Relaxed crystal structures

ScSiTe (P4/nmm), relaxed in r2SCAN+D4:
{"group": "P4/nmm", "origin": 2, "cell": {"a": 3.76, "c": 8.978}, "sites": [["Si", "2a", 0.75, 0.25, 0], ["Sc", "2c", 0.25, 0.25, 0.246], ["Te", "2c", 0.25, 0.25, 0.6316]]}

ScPTe (P4/nmm), relaxed in r2SCAN+D4:
{"group": "P4/nmm", "origin": 2, "cell": {"a": 3.631, "c": 10.222}, "sites": [["P", "2a", 0.75, 0.25, 0], ["Sc", "2c", 0.25, 0.25, 0.2031], ["Te", "2c", 0.25, 0.25, 0.6579]]}

TaSiTe (P4/nmm), relaxed in r2SCAN+D4:
{"group": "P4/nmm", "origin": 2, "cell": {"a": 3.518, "c": 10.265}, "sites": [["Si", "2a", 0.75, 0.25, 0], ["Ta", "2c", 0.25, 0.25, 0.1898], ["Te", "2c", 0.25, 0.25, 0.6679]]}

ScSiTe (P-3m1), relaxed in r2SCAN+D4:
{"group": "P-3m1", "cell": {"a": 3.919, "c": 10.973}, "sites": [["Si", "2d", "1/3", "2/3", 0.9679], ["Sc", "2c", 0, 0, 0.1957], ["Te", "2d", "1/3", "2/3", 0.3491]]}

WSiTe (P4/nmm), relaxed in r2SCAN+D4:
{"group": "P4/nmm", "origin": 2, "cell": {"a": 3.431, "c": 10.067}, "sites": [["Si", "2a", 0.75, 0.25, 0], ["W", "2c", 0.25, 0.25, 0.1847], ["Te", "2c", 0.25, 0.25, 0.6671]]}
